Relaxed structures: P4/nmm PrSF(001) on F-43m GaN(100)

5 cells of PrSF(001) on 8 of GaN(100), with [2-10] along [001]; the film is strained by +1.3% and +1.3% in the plane and −1.3% along its normal. The learned potential PET-MAD placed the film on the substrate, for up to three pairs of terminations. DFT then relaxed up to 6 Å on each side of the interface, with the rest of the substrate held and the rest of the film rigid, and the same atoms of each slab alone.

The interface (30 F, 72 Ga, 72 N, 30 Pr and 30 S atoms), relaxed in r2SCAN+rVV10:
234
Lattice="6.359 6.359 0 -6.359 6.359 0 0 0 53.76" pbc="T T F"
N -0.064 1.591 6.738
N -3.243 4.771 6.738
N 3.116 4.771 6.738
N -0.064 7.95 6.738
Ga 0.005 0.264 7.949
Ga -3.174 3.443 7.949
Ga 3.185 3.443 7.949
Ga 0.005 6.623 7.949
Ga 0.005 2.916 7.955
Ga -3.174 6.096 7.955
Ga 3.185 6.096 7.955
Ga 0.005 9.275 7.955
N -1.59 3.185 9.056
N 1.591 3.177 9.058
N -4.769 6.364 9.056
N -1.588 6.356 9.058
N 1.59 6.364 9.056
N 4.771 6.356 9.058
N -1.59 9.544 9.056
N 1.591 9.536 9.058
Ga -1.572 4.77 10.195
Ga 1.573 4.77 10.19
Ga -4.752 7.95 10.195
Ga -1.607 7.949 10.19
Ga 1.608 7.949 10.195
Ga 4.752 7.949 10.19
Ga -1.572 11.129 10.195
Ga 1.573 11.129 10.19
N -0.001 1.59 11.297
N -3.18 4.77 11.297
N 0.001 4.77 11.311
N 3.179 4.77 11.297
N -3.179 7.949 11.311
N -0.001 7.949 11.297
N 3.18 7.949 11.311
N 0.001 11.129 11.311
Ga 0 0 12.431
Ga -3.18 3.18 12.431
Ga 0 3.179 12.431
Ga 3.179 3.179 12.431
Ga -3.179 6.359 12.431
Ga 0 6.359 12.431
Ga 3.179 6.359 12.431
Ga 0 9.539 12.431
N -1.59 3.18 13.555
N 1.59 3.179 13.555
N -4.769 6.359 13.555
N -1.59 6.359 13.555
N 1.59 6.359 13.555
N 4.769 6.359 13.555
N -1.59 9.539 13.555
N 1.59 9.539 13.555
Ga -1.59 1.59 14.68
Ga 1.59 1.59 14.68
Ga -4.769 4.769 14.68
Ga -1.59 4.769 14.68
Ga 1.59 4.769 14.68
Ga 4.769 4.769 14.68
Ga -1.59 7.949 14.68
Ga 1.59 7.949 14.68
N 0 1.59 15.804
N -3.179 4.769 15.804
N 0 4.769 15.804
N 3.179 4.769 15.804
N -3.179 7.949 15.804
N 0 7.949 15.804
N 3.179 7.949 15.804
N 0 11.128 15.804
Ga 0 0 16.928
Ga -3.179 3.18 16.928
Ga 0 3.179 16.928
Ga 3.18 3.18 16.928
Ga -3.179 6.359 16.928
Ga 0 6.359 16.928
Ga 3.179 6.359 16.928
Ga 0 9.539 16.928
N -1.59 3.18 18.052
N 1.59 3.179 18.052
N -4.769 6.359 18.052
N -1.59 6.359 18.052
N 1.59 6.359 18.052
N 4.769 6.359 18.052
N -1.59 9.539 18.052
N 1.59 9.539 18.052
Ga -1.59 1.59 19.176
Ga 1.59 1.59 19.176
Ga -4.769 4.769 19.176
Ga -1.59 4.769 19.176
Ga 1.59 4.769 19.176
Ga 4.769 4.769 19.176
Ga -1.59 7.949 19.176
Ga 1.59 7.949 19.176
N 0 1.59 20.3
N -3.179 4.769 20.3
N 0 4.769 20.3
N 3.179 4.769 20.3
N -3.179 7.949 20.3
N 0 7.949 20.3
N 3.179 7.949 20.3
N 0 11.128 20.3
Ga 0.004 3.177 21.415
Ga 3.17 3.186 21.414
Ga -6.349 6.359 21.428
Ga -3.193 6.355 21.424
Ga 0.009 6.356 21.423
Ga 3.176 6.359 21.428
Ga 0.004 9.544 21.416
Ga 3.177 9.535 21.417
N -1.587 3.153 22.52
N 1.587 3.185 22.543
N -1.594 6.342 22.523
N 4.776 6.37 22.546
N 1.591 9.542 22.54
N -1.594 9.57 22.514
N 1.594 6.349 22.567
N -4.773 6.358 22.579
Ga -1.583 4.735 23.626
Ga -1.604 7.961 23.589
Ga -1.58 1.59 23.674
Ga 1.597 1.617 23.688
Ga -4.748 4.746 23.696
Ga 1.574 4.749 23.699
Ga 4.763 4.789 23.653
Ga 1.58 7.961 23.671
N -0.045 7.954 24.711
N 0.003 1.647 24.835
N -3.14 4.713 24.78
N -0.033 4.737 24.789
N 3.199 4.763 24.811
N -3.156 7.979 24.75
N 3.189 7.952 24.791
N -0.018 11.118 24.806
Ga -6.215 6.378 25.849
Ga -2.867 6.344 25.856
Ga -0.223 6.371 25.925
Ga 2.922 6.37 25.879
Ga -3.004 9.526 25.917
Ga -0.173 9.47 25.863
Ga -2.997 3.15 25.955
Ga -0.14 3.255 26.017
N -4.572 6.472 26.815
N 1.381 6.383 26.894
N -1.564 9.362 27.179
N -1.587 3.16 27.262
S 1.501 9.38 27.339
S 1.784 3.407 27.539
S 4.762 6.454 27.472
S -4.659 6.095 28.454
Pr -2.32 7.662 28.758
Pr -0.652 10.729 28.994
Pr 0.062 2.056 29.065
Pr 1.672 6.133 29.056
Pr -3.08 3.731 29.161
S -0.882 5.385 29.348
F 0.033 8.092 29.755
F 3.6 5.38 30.434
F 2.57 7.973 30.424
F -1.917 9.332 30.468
F 1.099 3.92 30.628
F 6.003 6.563 30.618
F -4.154 7.932 30.616
F -1.515 2.698 30.709
F 1.027 10.41 30.671
F -3.069 5.336 30.905
Pr 2.817 3.414 32.19
Pr -0.98 4.674 32.213
Pr -4.811 6.025 32.248
Pr 4.138 7.186 32.211
Pr 0.363 8.585 32.19
S 0.313 2.154 33.03
S 1.585 5.969 33.03
S -2.231 7.241 33.03
S 2.857 9.784 33.03
S -0.959 11.056 33.03
S 2.857 3.425 35.104
S -0.959 4.697 35.104
S -4.774 5.969 35.104
S 4.129 7.24 35.104
S 0.313 8.512 35.104
Pr 0.313 2.153 35.925
Pr 1.585 5.968 35.925
Pr -2.231 7.24 35.925
Pr 2.856 9.784 35.925
Pr -0.959 11.056 35.925
F -1.595 2.789 37.486
F 0.949 4.061 37.489
F -2.866 5.333 37.489
F 3.492 5.333 37.486
F -0.323 6.605 37.486
F 6.036 6.605 37.489
F -4.139 7.877 37.486
F 2.221 7.877 37.489
F -1.595 9.149 37.489
F 0.949 10.42 37.486
Pr 2.856 3.426 39.048
Pr -0.959 4.697 39.048
Pr -4.774 5.969 39.048
Pr 4.128 7.241 39.048
Pr 0.313 8.513 39.048
S 0.313 2.154 39.87
S 1.585 5.969 39.87
S -2.231 7.241 39.87
S 2.857 9.784 39.87
S -0.959 11.056 39.87
S 2.857 3.425 41.943
S -0.959 4.697 41.943
S -4.774 5.969 41.943
S 4.129 7.24 41.943
S 0.313 8.512 41.943
Pr 0.311 2.151 42.784
Pr 1.582 5.966 42.784
Pr -2.233 7.238 42.784
Pr 2.854 9.782 42.784
Pr -0.961 11.053 42.784
F -1.593 2.787 44.393
F 0.954 4.062 44.394
F -2.862 5.334 44.394
F 3.494 5.331 44.393
F -0.321 6.603 44.393
F 6.041 6.605 44.394
F -4.136 7.875 44.393
F 2.226 7.877 44.394
F -1.59 9.149 44.394
F 0.951 10.418 44.393
Pr 2.859 3.427 46.017
Pr -0.957 4.699 46.017
Pr -4.772 5.971 46.017
Pr 4.13 7.242 46.017
Pr 0.315 8.514 46.017
S 0.316 2.16 46.921
S 1.588 5.976 46.921
S -2.228 7.248 46.921
S 2.859 9.791 46.921
S -0.956 11.063 46.921

The strained slab of P4/nmm PrSF(001) alone (30 F, 30 Pr and 30 S atoms), relaxed in r2SCAN+rVV10:
90
Lattice="6.359 6.359 0 -6.359 6.359 0 0 0 32" pbc="T T F"
S 2.849 3.42 6.688
S -0.967 4.691 6.687
S -4.782 5.963 6.686
S 4.12 7.235 6.686
S 0.305 8.507 6.687
Pr 0.305 2.147 7.594
Pr 1.577 5.963 7.594
Pr -2.239 7.235 7.594
Pr 2.848 9.779 7.594
Pr -0.967 11.05 7.594
F -1.602 2.783 9.162
F 0.941 4.055 9.162
F -2.874 5.327 9.162
F 3.485 5.327 9.162
F -0.331 6.599 9.162
F 6.028 6.599 9.162
F -4.146 7.871 9.162
F 2.213 7.871 9.162
F -1.603 9.142 9.162
F 0.941 10.414 9.162
Pr 2.849 3.419 10.719
Pr -0.967 4.691 10.719
Pr -4.782 5.963 10.719
Pr 4.121 7.234 10.719
Pr 0.305 8.506 10.719
S 0.305 2.147 11.546
S 1.577 5.963 11.546
S -2.239 7.235 11.546
S 2.849 9.778 11.546
S -0.967 11.05 11.546
S 2.849 3.419 13.62
S -0.966 4.69 13.62
S -4.782 5.962 13.62
S 4.121 7.234 13.62
S 0.305 8.506 13.62
Pr 0.305 2.147 14.441
Pr 1.577 5.962 14.441
Pr -2.239 7.234 14.441
Pr 2.849 9.777 14.441
Pr -0.967 11.049 14.441
F -1.603 2.783 16.002
F 0.941 4.055 16.005
F -2.874 5.327 16.005
F 3.484 5.327 16.002
F -0.331 6.599 16.002
F 6.028 6.599 16.005
F -4.146 7.87 16.002
F 2.213 7.871 16.005
F -1.602 9.142 16.005
F 0.941 10.414 16.002
Pr 2.849 3.42 17.564
Pr -0.967 4.691 17.564
Pr -4.782 5.963 17.564
Pr 4.12 7.235 17.564
Pr 0.305 8.507 17.564
S 0.305 2.147 18.386
S 1.577 5.963 18.386
S -2.239 7.235 18.386
S 2.849 9.778 18.386
S -0.967 11.05 18.386
S 2.849 3.419 20.459
S -0.966 4.69 20.459
S -4.782 5.962 20.459
S 4.121 7.234 20.459
S 0.305 8.506 20.459
Pr 0.303 2.145 21.3
Pr 1.575 5.96 21.3
Pr -2.241 7.232 21.3
Pr 2.847 9.775 21.3
Pr -0.969 11.047 21.3
F -1.601 2.781 22.909
F 0.946 4.056 22.91
F -2.869 5.327 22.91
F 3.487 5.325 22.909
F -0.329 6.597 22.909
F 6.033 6.599 22.91
F -4.144 7.869 22.909
F 2.218 7.871 22.91
F -1.597 9.143 22.91
F 0.943 10.412 22.909
Pr 2.851 3.421 24.533
Pr -0.965 4.693 24.533
Pr -4.78 5.964 24.533
Pr 4.123 7.236 24.533
Pr 0.307 8.508 24.533
S 0.308 2.154 25.437
S 1.58 5.97 25.437
S -2.236 7.242 25.437
S 2.852 9.785 25.437
S -0.964 11.057 25.437

The interface (30 F, 72 Ga, 72 N, 30 Pr and 30 S atoms), relaxed in r2SCAN+rVV10:
234
Lattice="6.359 6.359 0 -6.359 6.359 0 0 0 53.76" pbc="T T F"
Ga -1.588 4.769 6.778
Ga -4.768 7.948 6.778
Ga 1.591 7.948 6.778
Ga -1.588 11.128 6.778
N -0.079 1.592 7.34
N -3.258 4.771 7.34
N 0.078 4.771 7.346
N 3.101 4.771 7.34
N -3.102 7.95 7.346
N -0.079 7.951 7.34
N 3.257 7.95 7.346
N 0.078 11.13 7.346
Ga -0.001 0.003 8.473
Ga -3.18 3.183 8.473
Ga 0.001 3.18 8.473
Ga 3.179 3.183 8.473
Ga -3.178 6.36 8.473
Ga -0.001 6.362 8.473
Ga 3.181 6.36 8.473
Ga 0.001 9.539 8.473
N -1.589 3.177 9.601
N 1.59 3.185 9.602
N -4.769 6.357 9.601
N -1.59 6.364 9.602
N 1.59 6.356 9.601
N 4.769 6.364 9.602
N -1.589 9.536 9.601
N 1.59 9.544 9.602
Ga -1.589 1.591 10.723
Ga 1.59 1.591 10.722
Ga -4.769 4.77 10.723
Ga -1.589 4.771 10.722
Ga 1.591 4.77 10.723
Ga 4.77 4.771 10.722
Ga -1.589 7.95 10.723
Ga 1.59 7.95 10.722
N 0 1.59 11.841
N -3.179 4.769 11.841
N 0 4.769 11.841
N 3.179 4.769 11.841
N -3.179 7.949 11.841
N 0 7.949 11.841
N 3.179 7.949 11.841
N 0 11.128 11.841
Ga 0 0 12.966
Ga -3.18 3.18 12.966
Ga 0 3.179 12.966
Ga 3.179 3.179 12.966
Ga -3.179 6.359 12.966
Ga 0 6.359 12.966
Ga 3.179 6.359 12.966
Ga 0 9.539 12.966
N -1.59 3.18 14.09
N 1.59 3.179 14.09
N -4.769 6.359 14.09
N -1.59 6.359 14.09
N 1.59 6.359 14.09
N 4.769 6.359 14.09
N -1.59 9.539 14.09
N 1.59 9.539 14.09
Ga -1.59 1.59 15.214
Ga 1.59 1.59 15.214
Ga -4.769 4.769 15.214
Ga -1.59 4.769 15.214
Ga 1.59 4.769 15.214
Ga 4.769 4.769 15.214
Ga -1.59 7.949 15.214
Ga 1.59 7.949 15.214
N 0 1.59 16.338
N -3.179 4.769 16.338
N 0 4.769 16.338
N 3.179 4.769 16.338
N -3.179 7.949 16.338
N 0 7.949 16.338
N 3.179 7.949 16.338
N 0 11.128 16.338
Ga 0 0 17.462
Ga -3.179 3.18 17.462
Ga 0 3.179 17.462
Ga 3.18 3.18 17.462
Ga -3.179 6.359 17.462
Ga 0 6.359 17.462
Ga 3.179 6.359 17.462
Ga 0 9.539 17.462
N -1.59 3.18 18.586
N 1.59 3.179 18.586
N -4.769 6.359 18.586
N -1.59 6.359 18.586
N 1.59 6.359 18.586
N 4.769 6.359 18.586
N -1.59 9.539 18.586
N 1.59 9.539 18.586
Ga -1.59 1.59 19.71
Ga 1.59 1.59 19.71
Ga -4.769 4.769 19.71
Ga -1.59 4.769 19.71
Ga 1.59 4.769 19.71
Ga 4.769 4.769 19.71
Ga -1.59 7.949 19.71
Ga 1.59 7.949 19.71
N 0.011 1.587 20.829
N -3.182 4.783 20.824
N 0.01 4.766 20.828
N 3.183 4.758 20.839
N 3.182 7.936 20.824
N -3.183 7.961 20.839
N -0.01 7.953 20.828
N -0.01 11.132 20.829
Ga -3.179 3.18 21.924
Ga 0 6.359 21.94
Ga 0 0 21.956
Ga 0.053 3.176 21.951
Ga 3.179 3.18 21.989
Ga -3.196 6.368 21.954
Ga 3.196 6.35 21.954
Ga -0.054 9.543 21.951
N -1.558 3.175 22.985
N 1.597 6.349 23.049
N -1.596 6.37 23.049
N 1.559 9.544 22.985
N 4.786 6.349 23.09
N -4.786 6.37 23.09
N 1.624 3.177 23.155
N -1.624 9.542 23.155
Ga -1.564 4.734 24.115
Ga 1.564 7.985 24.114
Ga -1.553 1.634 24.158
Ga 1.598 4.823 24.247
Ga -1.598 7.895 24.247
Ga 1.553 11.084 24.157
Ga 4.752 4.814 24.293
Ga -4.753 7.905 24.293
N -3.184 4.596 25.136
N 3.184 8.123 25.136
N -0.041 4.9 25.308
N 0.041 7.819 25.308
N -0.026 1.597 25.359
N 0.026 11.121 25.359
N 3.181 4.851 25.506
N -3.182 7.867 25.506
Ga 0.154 3.261 26.014
Ga -3.075 6.131 26.027
Ga 3.074 6.587 26.027
Ga -0.154 9.458 26.013
S 1.173 3.721 28.181
S -2.56 5.201 28.225
S 2.559 7.514 28.225
S -1.173 8.993 28.181
S 0 12.716 28.326
Pr 3.841 5.05 29.037
Pr 0 6.357 28.976
Pr -3.842 7.664 29.037
Pr -1.262 2.455 29.146
Pr 1.261 10.259 29.147
F -0.665 4.463 30.581
F 1.872 5.658 30.576
F -1.872 7.056 30.576
F 0.664 8.252 30.581
F -3.18 9.537 30.559
F 3.179 9.537 30.568
F 0.646 1.932 30.663
F -4.412 5.741 30.656
F 4.412 6.974 30.656
F -0.647 10.783 30.663
Pr 1.272 3.821 32.208
Pr -2.529 5.101 32.208
Pr 2.529 7.613 32.208
Pr -1.272 8.893 32.208
Pr 0 12.716 32.213
S -1.272 2.541 33.005
S 3.815 5.085 33.005
S 0 6.357 33.005
S -3.816 7.629 33.005
S 1.272 10.172 33.005
S 1.272 3.813 35.078
S -2.543 5.085 35.078
S 2.544 7.628 35.078
S -1.272 8.9 35.078
S 0 12.715 35.078
Pr -1.272 2.541 35.9
Pr 3.815 5.084 35.9
Pr 0 6.356 35.9
Pr -3.816 7.628 35.9
Pr 1.272 10.172 35.9
F 0.636 1.906 37.46
F -0.636 4.449 37.463
F -4.451 5.721 37.463
F 1.907 5.721 37.46
F -1.908 6.993 37.46
F 4.452 6.993 37.463
F 0.636 8.265 37.463
F -3.179 9.536 37.463
F 3.179 9.536 37.46
F -0.636 10.808 37.46
Pr 1.272 3.814 39.023
Pr -2.544 5.086 39.023
Pr 2.543 7.629 39.023
Pr -1.272 8.901 39.023
Pr 0 12.716 39.023
S -1.272 2.541 39.844
S 3.815 5.085 39.844
S 0 6.357 39.844
S -3.816 7.629 39.844
S 1.272 10.172 39.844
S 1.272 3.813 41.918
S -2.543 5.085 41.918
S 2.544 7.628 41.918
S -1.272 8.9 41.918
S 0 12.715 41.918
Pr -1.274 2.539 42.759
Pr 3.813 5.082 42.759
Pr -0.002 6.354 42.759
Pr -3.818 7.626 42.759
Pr 1.27 10.17 42.759
F 0.638 1.904 44.367
F -0.631 4.45 44.369
F -4.446 5.722 44.369
F 1.91 5.719 44.367
F -1.906 6.991 44.367
F 4.456 6.993 44.369
F 0.641 8.265 44.369
F -3.174 9.537 44.369
F 3.182 9.534 44.367
F -0.634 10.806 44.367
Pr 1.274 3.815 45.992
Pr -2.541 5.087 45.992
Pr -6.357 6.359 45.992
Pr 2.546 7.63 45.992
Pr -1.27 8.902 45.992
S -1.269 2.548 46.895
S 3.818 5.092 46.895
S 0.003 6.364 46.895
S -3.813 7.636 46.895
S 1.275 10.179 46.895
